Relaxed surfaces of MgAlAg15Cd8Ge7Se32 (P1)

Miller indices refer to the conventional cell with roughly a = 11.7 Å, b = 11.7 Å, c = 12.0 Å, alpha = 90.0°, beta = 90.0°, gamma = 90.0°. A slab's termination, or an adsorbate's site, needn't be the most stable one. Unless it was free, the lattice is the bulk crystal's, which may come from another functional.

A (011) slab (30 Ag, 2 Al, 16 Cd, 14 Ge, 2 Mg and 64 Se atoms), relaxed in r2SCAN with the first 64 atoms held:
128
Lattice="11.7931 0 0 -0.0036 16.9337 0 0 0 29.5088" pbc="T T F"
Se 7.465 10.148 11.45
Se 1.597 10.192 11.436
Se 1.339 5.833 11.527
Se 7.236 5.878 11.546
Ag 5.897 16.616 11.513
Se 1.35 1.9 11.619
Se 7.251 1.954 11.632
Ge 0 3.861 11.581
Ge 5.855 3.879 11.584
Ag 0.013 8.097 11.588
Mg 5.868 8.09 11.586
Cd 11.786 12.346 11.581
Cd 5.877 12.378 11.626
Ag 0.02 16.56 11.575
Se 1.613 14.475 11.723
Se 7.495 14.504 11.728
Se 4.525 3.786 13.552
Se 10.458 3.779 13.557
Se 4.308 16.344 13.644
Se 10.191 16.373 13.649
Ag 2.96 1.666 13.688
Ag 8.843 1.702 13.718
Cd 2.924 5.951 13.684
Ag 2.95 10.111 13.697
Ag 8.823 10.157 13.73
Se 10.186 12.418 13.724
Ge 2.942 14.385 13.701
Ge 8.852 14.394 13.691
Cd 8.878 5.932 13.761
Se 4.577 8.052 13.779
Se 10.466 8.093 13.843
Se 4.272 12.405 13.763
Se 1.593 14.298 15.671
Se 7.518 14.28 15.665
Ag 5.9 3.776 15.8
Se 1.336 5.995 15.843
Se 7.259 5.997 15.821
Ge 0.009 7.982 15.818
Al 5.931 7.977 15.803
Se 1.357 9.949 15.78
Se 7.249 9.957 15.788
Ag 5.91 12.192 15.81
Ag 11.782 12.2 15.81
Cd 5.919 16.407 15.764
Cd 0.001 16.452 15.8
Ag 11.771 3.719 15.86
Se 7.471 1.648 15.965
Se 1.64 1.656 15.978
Se 4.546 7.886 17.744
Se 10.459 7.886 17.786
Ge 8.834 1.53 17.908
Se 4.322 3.546 17.903
Se 10.139 3.518 17.923
Ag 2.968 5.815 17.912
Ag 8.818 5.828 17.905
Cd 2.972 9.983 17.941
Cd 8.823 10.034 17.89
Ag 2.952 14.251 17.918
Ag 8.863 14.259 17.934
Ge 2.96 1.602 17.961
Se 4.319 16.521 17.975
Se 10.2 16.521 17.97
Se 4.548 12.181 18.07
Se 10.445 12.174 18.083
Se 7.415 6.038 6.729
Se 1.544 6.053 6.821
Se 7.14 14.704 6.939
Se 1.19 14.69 7.09
Se 7.426 1.564 7.254
Se 1.411 1.567 7.35
Se 1.784 10.268 7.508
Se 7.662 10.276 7.458
Ag 6.538 3.933 7.82
Cd 6.303 8.005 7.82
Ag 0.562 3.991 7.896
Ag 6.387 12.491 7.946
Cd 0.397 7.993 7.968
Al 6.292 16.588 7.95
Ag 0.451 12.424 8.091
Ge 0.348 16.582 8.055
Ag 2.598 5.915 9.148
Ag 8.409 5.987 9.093
Ag 2.704 14.419 9.209
Ag 8.42 14.397 9.151
Cd 8.851 1.945 9.402
Ge 8.879 10.216 9.446
Se 4.413 16.511 9.358
Se 10.281 16.472 9.421
Cd 3.062 1.868 9.5
Ge 3.006 10.282 9.501
Se 4.289 12.294 9.483
Se 10.077 12.28 9.529
Se 4.561 4.051 9.6
Se 4.252 8.201 9.567
Se 10.078 8.167 9.588
Se 10.4 4.07 9.662
Se 1.577 1.357 19.899
Se 7.507 1.435 19.941
Se 1.173 14.2 19.91
Cd 0.059 3.494 19.984
Cd 5.959 3.592 20.006
Se 1.313 10.099 20.049
Ge 0.021 12.111 20.037
Ge 5.879 12.106 20.049
Se 7.202 14.138 19.976
Se 1.477 5.88 20.143
Se 7.366 5.94 20.14
Se 7.173 10.103 20.054
Mg 5.791 16.369 20.139
Ag 5.445 8.036 20.201
Ag 11.455 8.013 20.242
Ag 11.305 16.402 20.389
Ge 3.324 5.814 21.521
Ge 9.228 5.794 21.499
Ag 9.299 9.925 21.514
Cd 3.274 14.322 21.455
Ag 3.557 1.591 21.606
Ag 3.415 9.948 21.553
Cd 9.299 14.342 21.648
Ag 9.477 1.47 21.716
Se 4.693 12.14 22.079
Se 10.63 12.074 22.072
Se 4.454 3.923 22.24
Se 10.325 3.889 22.201
Se 4.601 16.327 22.335
Se 4.216 7.677 22.487
Se 10.114 7.665 22.461
Se 10.389 16.325 22.789

A (011) slab (30 Ag, 2 Al, 16 Cd, 14 Ge, 2 Mg and 64 Se atoms), relaxed in r2SCAN with the first 64 atoms held:
128
Lattice="11.7931 0 0 -0.0036 16.9337 0 0 0 29.5127" pbc="T T F"
Se 1.594 6.075 11.436
Se 7.519 6.057 11.43
Se 1.358 1.727 11.544
Cd 5.92 8.184 11.528
Se 7.25 1.735 11.552
Ag 5.91 3.969 11.574
Ag 11.783 3.977 11.574
Cd 0.001 8.23 11.564
Ag 11.768 12.43 11.624
Ag 5.897 12.487 11.564
Se 1.333 14.706 11.608
Se 7.256 14.708 11.585
Ge 0.006 16.693 11.583
Al 5.928 16.688 11.567
Se 1.637 10.367 11.742
Se 7.468 10.359 11.729
Se 4.543 16.597 13.508
Se 10.456 16.597 13.55
Cd 2.972 1.76 13.705
Cd 8.824 1.811 13.654
Ag 2.953 6.028 13.683
Ag 8.864 6.036 13.698
Se 4.319 8.298 13.739
Se 10.2 8.299 13.734
Ge 8.831 10.241 13.672
Ge 2.956 10.313 13.725
Se 10.136 12.229 13.688
Se 4.319 12.257 13.667
Ag 2.965 14.526 13.676
Ag 8.815 14.539 13.669
Se 4.549 3.959 13.834
Se 10.445 3.951 13.847
Se 7.465 10.148 15.679
Se 1.597 10.192 15.665
Ag 5.897 16.616 15.742
Se 1.35 1.9 15.849
Ge 0 3.861 15.811
Ge 5.855 3.879 15.814
Se 1.339 5.833 15.756
Se 7.236 5.878 15.776
Ag 0.013 8.097 15.818
Mg 5.868 8.09 15.815
Cd 11.786 12.346 15.811
Ag 0.02 16.56 15.805
Se 7.251 1.954 15.861
Cd 5.877 12.378 15.855
Se 1.613 14.475 15.953
Se 7.495 14.504 15.958
Se 4.525 3.786 17.782
Se 10.458 3.779 17.786
Ag 2.96 1.666 17.917
Ag 8.843 1.702 17.948
Cd 2.924 5.951 17.913
Ag 2.95 10.111 17.927
Ge 2.942 14.385 17.93
Ge 8.852 14.394 17.92
Se 4.308 16.344 17.873
Se 10.191 16.373 17.879
Cd 8.878 5.932 17.991
Se 4.577 8.052 18.009
Ag 8.823 10.157 17.96
Se 4.272 12.405 17.993
Se 10.186 12.418 17.954
Se 10.466 8.093 18.073
Se 1.538 1.966 6.697
Se 7.345 1.873 6.861
Se 1.312 10.608 7.008
Se 7.182 10.72 7.103
Se 1.434 14.428 7.277
Se 1.797 6.165 7.438
Se 7.372 14.483 7.383
Se 7.636 6.144 7.463
Ag 0.554 16.875 7.821
Cd 0.399 3.904 7.878
Mg 6.31 16.832 7.919
Cd 6.266 3.907 8.022
Ag 0.508 8.343 7.957
Ag 6.419 8.384 7.989
Ge 0.418 12.482 7.961
Ge 6.223 12.568 8.033
Ag 2.426 1.899 9.115
Ag 8.427 1.876 9.212
Ag 2.585 10.236 9.262
Ag 8.509 10.194 9.301
Se 10.365 12.301 9.346
Se 10.172 8.143 9.43
Se 4.368 12.413 9.37
Se 10.107 4.067 9.517
Ge 2.974 6.131 9.469
Ge 8.888 6.112 9.459
Se 4.259 8.167 9.452
Cd 2.944 14.802 9.5
Se 4.15 4.061 9.592
Se 4.481 16.907 9.613
Se 10.444 16.868 9.61
Cd 9.046 14.662 9.67
Se 7.474 14.171 19.849
Se 7.136 10.087 19.944
Se 1.558 14.172 19.858
Se 1.307 5.986 20.017
Se 7.234 5.973 20.02
Se 1.285 10.066 19.957
Cd 0.071 16.321 19.994
Cd 5.977 16.312 19.99
Se 1.466 1.764 20.115
Ge 0.051 8.036 20.055
Al 5.96 8.011 20.071
Se 7.369 1.757 20.154
Ag 5.599 3.932 20.267
Ag 11.479 3.902 20.287
Ag 5.492 12.207 20.414
Ag 11.38 12.217 20.364
Ge 3.341 1.642 21.478
Ge 9.247 1.625 21.506
Ag 3.449 5.822 21.49
Ag 9.359 5.779 21.502
Cd 9.182 10.271 21.568
Ag 3.506 14.226 21.609
Ag 9.413 14.176 21.615
Cd 3.389 10.176 21.653
Se 10.608 7.988 22.033
Se 4.721 7.956 22.068
Se 4.389 16.642 22.154
Se 10.289 16.616 22.164
Se 4.19 3.528 22.429
Se 10.12 3.496 22.477
Se 10.412 12.165 22.737
Se 4.449 12.213 22.756

A (01-1) slab (30 Ag, 2 Al, 16 Cd, 14 Ge, 2 Mg and 64 Se atoms), relaxed in r2SCAN with the first 64 atoms held:
128
Lattice="11.7931 0 0 -0.0027 16.9376 0 0 0 29.4956" pbc="T T F"
Se 1.337 4.466 11.426
Se 7.233 4.448 11.472
Se 1.591 8.792 11.544
Se 7.516 8.798 11.525
Cd 8.875 2.236 11.589
Cd 2.921 2.313 11.606
Ag 2.95 6.545 11.561
Ag 8.861 6.53 11.57
Ge 2.939 10.764 11.574
Ge 8.85 10.775 11.582
Se 1.61 12.743 11.606
Se 7.493 12.74 11.635
Ag 2.963 15.021 11.592
Ag 8.812 15.028 11.605
Se 1.333 0.156 11.712
Se 7.256 0.179 11.714
Se 4.305 10.878 13.531
Se 10.189 10.873 13.559
Ge 0.006 0.238 13.698
Al 5.928 0.254 13.692
Se 4.574 2.278 13.709
Ag 0.01 4.47 13.691
Mg 5.866 4.473 13.684
Cd -0.001 8.725 13.701
Cd 5.917 8.76 13.654
Ag 0.017 12.952 13.687
Ag 5.895 13.016 13.741
Se 4.54 15.248 13.657
Se 10.454 15.206 13.659
Se 10.463 2.216 13.752
Se 4.316 6.553 13.832
Se 10.197 6.558 13.832
Se 1.355 0.333 15.663
Se 7.247 0.326 15.671
Se 7.463 4.668 15.737
Ag 2.947 2.42 15.765
Ag 8.821 2.388 15.812
Se 1.594 4.683 15.781
Ge 2.954 6.626 15.845
Ge 8.828 6.676 15.772
Se 1.634 8.609 15.843
Se 7.465 8.622 15.834
Ag 2.954 10.899 15.786
Ag 8.837 10.869 15.823
Cd 2.967 15.112 15.759
Cd 8.818 15.164 15.808
Se 1.344 12.973 15.961
Se 7.245 12.962 16.015
Se 4.316 6.74 17.787
Se 10.133 6.718 17.76
Ag 5.907 0.368 17.906
Ag 11.779 0.368 17.914
Cd 11.783 4.599 17.938
Ag 11.765 8.787 17.901
Se 4.52 11.095 17.901
Se 10.452 11.091 17.895
Ge 5.849 13.065 17.937
Ge 11.787 13.068 17.92
Cd 5.875 4.556 17.972
Ag 5.894 8.848 17.957
Se 4.543 15.046 17.96
Se 10.44 15.033 17.953
Se 4.269 2.42 18.06
Se 10.184 2.46 18.071
Se 1.417 8.578 6.763
Se 7.304 8.58 6.757
Se 7.58 16.827 7.005
Se 1.689 16.848 7.066
Se 7.363 13.044 7.341
Se 1.479 13.058 7.327
Se 1.182 4.367 7.459
Se 7.082 4.366 7.522
Cd 2.564 6.636 7.92
Cd 8.46 6.655 7.928
Ag 2.354 10.644 7.858
Ag 8.262 10.63 7.867
Ag 8.334 2.15 7.982
Ag 2.455 2.187 8.02
Ge 2.564 14.968 8.025
Ge 8.445 14.965 8.01
Ag 0.432 8.661 9.129
Ag 6.324 8.677 9.127
Ag 0.293 0.288 9.243
Ag 6.299 0.254 9.26
Se 4.435 15.095 9.374
Se 10.308 15.083 9.372
Se 4.589 2.334 9.492
Se 10.468 2.385 9.46
Ge 5.812 4.385 9.483
Ge 11.751 4.408 9.457
Cd 5.815 12.702 9.542
Cd 11.714 12.706 9.519
Se 4.658 6.464 9.56
Se 10.551 6.466 9.555
Se 4.303 10.559 9.623
Se 10.21 10.563 9.63
Se 7.648 0.454 19.926
Se 1.363 13.259 19.869
Se 7.3 13.293 19.871
Se 1.672 0.46 19.963
Ge 2.903 2.508 20.038
Ge 8.812 2.533 20.043
Se 1.672 4.566 20.017
Cd 2.795 11.065 20.009
Cd 8.791 11.076 19.998
Se 7.502 4.542 20.067
Se 1.447 8.697 20.12
Se 7.404 8.812 20.122
Ag 3.371 6.642 20.313
Ag 9.088 6.671 20.276
Ag 3.307 15.229 20.326
Ag 9.378 15.245 20.369
Cd 5.542 0.332 21.499
Ag 11.329 4.748 21.472
Al 5.534 8.931 21.506
Ge 11.392 8.87 21.51
Cd 11.387 0.312 21.626
Ag 5.361 4.807 21.591
Mg 5.456 13.186 21.634
Ag 11.238 13.25 21.654
Se 4.145 2.529 22.031
Se 10.024 2.585 22.052
Se 4.417 10.912 22.141
Se 10.375 10.816 22.201
Se 10.52 6.99 22.456
Se 4.618 7.089 22.524
Se 4.481 15.219 22.626
Se 10.255 15.279 22.777

A (101) slab (30 Ag, 2 Al, 16 Cd, 14 Ge, 2 Mg and 64 Se atoms), relaxed in r2SCAN with the first 64 atoms held:
128
Lattice="11.8014 0 0 0.0033 16.9277 0 0 0 29.5042" pbc="T T F"
Se 1.604 10.863 11.439
Se 7.5 10.861 11.419
Ge 0.012 0.276 11.538
Se 1.382 15.194 11.511
Se 7.266 15.205 11.542
Al 5.894 0.223 11.593
Se 1.359 2.234 11.586
Se 7.223 2.205 11.586
Ag 5.9 4.453 11.57
Ag 11.781 4.483 11.587
Cd 5.913 8.713 11.563
Cd 11.8 8.703 11.565
Ag 11.802 12.94 11.592
Ag 5.929 12.977 11.573
Se 7.498 6.56 11.73
Se 1.616 6.552 11.756
Se 4.527 0.326 13.543
Se 10.507 0.319 13.524
Ag 8.838 2.368 13.633
Ag 2.965 2.405 13.668
Se 4.313 4.674 13.671
Se 10.178 4.681 13.662
Ge 3 6.653 13.693
Ge 8.854 6.669 13.688
Se 4.308 8.632 13.719
Se 10.207 8.638 13.721
Ag 2.958 10.889 13.703
Ag 8.844 10.905 13.685
Cd 3.008 15.13 13.738
Cd 8.827 15.121 13.654
Se 4.573 12.952 13.838
Se 10.457 12.986 13.842
Se 1.606 6.748 15.684
Se 7.519 6.793 15.662
Ag 0.026 0.382 15.806
Ag 5.905 0.369 15.758
Cd 5.967 4.62 15.791
Cd 11.743 4.586 15.816
Ag 11.786 8.839 15.81
Ag 5.874 8.861 15.827
Se 1.336 11.1 15.756
Se 7.255 11.095 15.777
Ge 5.912 13.067 15.81
Ge 11.802 13.076 15.806
Se 1.361 15.035 15.848
Se 7.257 15.035 15.85
Se 1.6 2.489 15.938
Se 7.521 2.45 15.939
Se 4.545 13.177 17.768
Se 10.463 13.163 17.773
Se 4.308 0.647 17.869
Se 10.202 0.571 17.872
Ge 8.852 2.543 17.92
Ge 2.912 2.572 17.918
Mg 2.95 6.814 17.907
Ag 8.838 6.785 17.937
Cd 2.965 11.015 17.881
Ag 8.847 15.236 17.936
Ag 2.971 15.303 17.938
Se 10.19 4.518 17.979
Se 4.287 4.574 17.959
Cd 8.828 11.034 17.967
Se 4.498 8.829 18.064
Se 10.453 8.869 18.063
Se 7.49 15.004 6.721
Se 1.286 6.346 7.049
Se 7.168 6.326 7.04
Se 1.637 14.982 7.134
Se 1.484 2.585 7.245
Se 7.376 2.546 7.308
Se 1.746 10.804 7.436
Se 7.696 10.753 7.444
Ag 6.486 0.123 7.805
Ag 0.58 0.244 7.878
Cd 6.381 13.043 7.877
Ge 6.285 4.448 7.996
Ge 0.371 4.47 7.971
Ag 0.484 8.611 7.982
Ag 6.383 8.591 7.975
Cd 0.315 12.997 8.039
Ag 8.32 15.097 9.148
Ag 2.609 6.728 9.277
Ag 8.493 6.674 9.266
Mg 2.853 15.088 9.322
Se 4.417 4.59 9.354
Se 10.331 4.559 9.352
Se 4.252 8.809 9.447
Cd 3.01 2.219 9.471
Se 10.161 8.749 9.456
Ge 2.942 10.81 9.454
Ge 8.886 10.782 9.473
Se 4.259 12.832 9.536
Se 10.429 0.042 9.61
Se 4.54 0.108 9.573
Cd 8.884 2.17 9.558
Se 10.035 12.863 9.6
Se 1.571 2.767 19.871
Se 7.468 2.766 19.85
Se 1.339 6.883 19.93
Se 7.144 6.852 19.937
Cd 0.062 0.617 19.988
Cd 5.983 0.617 19.993
Ge 0.06 8.938 20.002
Se 7.204 10.934 20.025
Se 1.325 10.972 19.995
Al 5.923 8.901 20.097
Se 1.468 15.171 20.121
Se 7.361 15.161 20.134
Ag 5.578 12.985 20.256
Ag 11.475 13.033 20.259
Ag 11.419 4.697 20.358
Ag 5.501 4.752 20.421
Cd 9.201 6.656 21.541
Ag 3.438 11.078 21.503
Ag 9.363 11.11 21.466
Ge 3.347 15.267 21.477
Ge 9.241 15.289 21.48
Ag 3.526 2.661 21.61
Ag 9.418 2.759 21.613
Cd 3.434 6.749 21.729
Se 10.664 8.923 22.001
Se 10.281 0.305 22.15
Se 4.735 8.973 22.134
Se 4.412 0.262 22.164
Se 4.186 13.38 22.432
Se 10.109 13.411 22.444
Se 10.441 4.773 22.72
Se 4.458 4.673 22.769

A (10-1) slab (30 Ag, 2 Al, 16 Cd, 14 Ge, 2 Mg and 64 Se atoms), relaxed in r2SCAN with the first 64 atoms held:
128
Lattice="11.8014 0 0 0.0024 16.932 0 0 0 29.5054" pbc="T T F"
Se 1.378 8.346 11.443
Se 7.263 8.377 11.433
Se 7.516 4.031 11.502
Se 1.604 4.052 11.549
Mg 2.947 6.276 11.548
Ag 2.968 14.774 11.523
Se 1.613 0.12 11.628
Se 7.495 0.094 11.619
Ge 2.997 2.058 11.585
Ge 8.851 2.054 11.568
Ag 8.835 6.305 11.578
Cd 8.824 10.485 11.579
Cd 3.004 10.57 11.573
Ag 8.844 14.769 11.591
Se 1.358 12.677 11.73
Se 7.253 12.678 11.73
Se 4.31 1.978 13.562
Se 10.175 1.97 13.555
Se 4.541 14.54 13.643
Cd 5.964 4.095 13.679
Cd 11.74 4.12 13.713
Ag 5.926 8.342 13.66
Ag 11.799 8.361 13.699
Se 10.453 10.611 13.719
Ge 5.908 12.581 13.696
Ge 11.799 12.577 13.687
Se 10.46 14.546 13.658
Ag 5.9 16.804 13.721
Ag 11.781 16.822 13.691
Se 4.284 6.261 13.788
Se 10.187 6.279 13.845
Se 4.569 10.606 13.752
Se 1.333 12.468 15.66
Se 7.252 12.489 15.666
Ag 2.962 1.908 15.83
Se 1.598 4.18 15.813
Ge 2.909 6.161 15.789
Ge 8.85 6.163 15.818
Se 1.6 8.146 15.77
Se 7.497 8.126 15.771
Ag 2.955 10.41 15.81
Ag 8.841 10.392 15.794
Cd 2.962 14.59 15.809
Cd 8.825 14.677 15.792
Ag 8.836 1.872 15.865
Se 7.518 4.18 15.852
Se 1.359 16.754 15.939
Se 7.222 16.754 15.968
Se 4.305 6.055 17.711
Se 10.199 6.057 17.787
Se 4.524 1.722 17.904
Se 10.504 1.703 17.911
Ag 5.902 3.937 17.927
Ag 0.023 3.985 17.915
Cd 5.91 8.206 17.923
Cd 11.797 8.208 17.933
Ag 5.87 12.473 17.9
Ag 11.782 12.455 17.922
Ge 0.012 16.649 17.895
Al 5.893 16.702 17.95
Se 4.495 14.708 17.998
Se 10.449 14.708 17.959
Se 4.304 10.359 18.067
Se 10.203 10.361 18.061
Se 1.389 4.23 6.718
Se 7.32 4.224 6.797
Se 1.658 12.944 7.011
Se 7.664 12.853 7.126
Se 1.495 16.745 7.331
Se 7.432 16.682 7.342
Se 7.028 8.439 7.41
Se 1.193 8.456 7.445
Cd 2.58 6.161 7.844
Ag 2.389 2.239 7.874
Ag 8.27 2.178 7.89
Cd 8.404 6.257 7.891
Ag 2.437 10.673 7.978
Ge 2.546 14.804 7.989
Ge 8.496 14.761 8.048
Ag 8.371 10.515 8.059
Ag 0.42 4.223 9.1
Ag 6.249 4.224 9.119
Ag 0.351 12.536 9.237
Ag 6.212 12.469 9.256
Se 4.433 14.664 9.325
Ge 11.77 8.387 9.432
Se 10.369 14.674 9.412
Cd 5.838 0.1 9.499
Cd 11.733 0.131 9.51
Se 10.542 6.361 9.55
Al 5.862 8.444 9.458
Se 10.541 10.437 9.506
Se 4.546 10.456 9.467
Se 4.332 2.252 9.629
Se 10.238 2.275 9.635
Se 4.566 6.375 9.594
Se 7.678 12.387 19.872
Se 7.281 16.479 19.897
Se 1.331 16.56 19.924
Cd 8.775 1.642 19.985
Cd 2.923 1.76 19.971
Se 7.548 8.269 20.033
Ge 2.962 10.298 20.042
Ge 8.822 10.301 20.017
Se 1.628 12.309 19.968
Se 1.469 4.103 20.148
Se 7.383 4.07 20.14
Se 1.651 8.298 20.053
Mg 3.041 14.552 20.116
Ag 3.317 6.225 20.179
Ag 9.199 6.19 20.26
Ag 9.28 14.634 20.406
Cd 5.571 12.54 21.415
Ge 5.53 3.973 21.512
Ge 11.411 3.968 21.513
Ag 5.425 8.125 21.511
Ag 11.322 8.101 21.524
Cd 11.332 12.533 21.633
Ag 5.301 16.691 21.57
Ag 11.181 16.575 21.707
Se 4.17 10.325 22.051
Se 10 10.258 22.052
Se 4.402 2.096 22.238
Se 10.32 2.066 22.198
Se 4.221 14.509 22.324
Se 4.614 5.858 22.423
Se 10.535 5.842 22.481
Se 10.272 14.502 22.792

A (001) slab (15 Ag, 1 Al, 8 Cd, 7 Ge, 1 Mg and 32 Se atoms), relaxed in r2SCAN with the first 24 atoms held:
64
Lattice="11.7931 0 0 -0.0004 11.8014 0 0 0 26.542" pbc="T T F"
Se 4.323 1.607 11.683
Se 10.204 1.603 11.679
Se 1.6 4.308 11.666
Se 7.469 4.287 11.708
Se 4.275 7.519 11.7
Se 10.19 7.5 11.664
Se 1.597 10.207 11.672
Se 7.522 10.19 11.681
Ag 8.867 0.001 13.276
Ag 0.016 2.958 13.275
Mg 5.872 2.95 13.279
Ag 2.953 5.874 13.3
Ag 8.827 5.929 13.29
Ag 5.913 8.839 13.279
Ag 11.786 8.844 13.274
Ag 2.956 11.786 13.272
Se 7.239 1.381 14.837
Se 4.58 4.498 14.834
Se 10.47 4.572 14.849
Se 1.343 1.336 14.856
Se 1.361 7.255 14.867
Se 7.253 7.266 14.867
Se 4.552 10.453 14.862
Se 10.449 10.457 14.876
Ag 3.204 11.692 8.246
Ag 11.686 3.227 8.324
Ag 8.828 11.776 8.458
Se 4.313 4.287 8.722
Se 1.653 7.547 8.692
Se 7.512 7.515 8.727
Se 10.354 9.882 8.718
Se 7.283 1.849 8.763
Se 9.778 4.634 8.842
Se 4.607 9.791 8.787
Se 1.637 1.628 8.935
Cd 0.062 6.029 10.119
Cd 5.841 5.992 10.079
Cd 5.928 11.726 10.146
Ge 8.802 2.96 10.24
Ge 3.076 3.119 10.244
Ge 2.909 8.771 10.191
Ge 8.793 8.756 10.19
Cd 11.673 11.646 10.227
Al 5.939 5.9 16.242
Cd 8.67 9.025 16.217
Ge 5.838 0.047 16.3
Ge 11.751 0.079 16.349
Cd 9.058 2.812 16.325
Cd 2.903 2.918 16.309
Ge 0.05 5.832 16.274
Cd 2.843 8.981 16.326
Se 10.4 7.259 17.648
Se 7.32 4.504 17.678
Se 4.536 7.242 17.696
Se 4.219 1.017 17.787
Se 0.955 4.212 17.801
Se 1.6 10.847 17.818
Se 7.515 10.941 17.769
Se 10.475 1.281 17.871
Ag 5.642 2.889 18.312
Ag 0.194 8.956 18.293
Ag 6.097 9.03 18.272
Ag 2.868 5.595 18.356
Ag 9.056 5.676 18.985
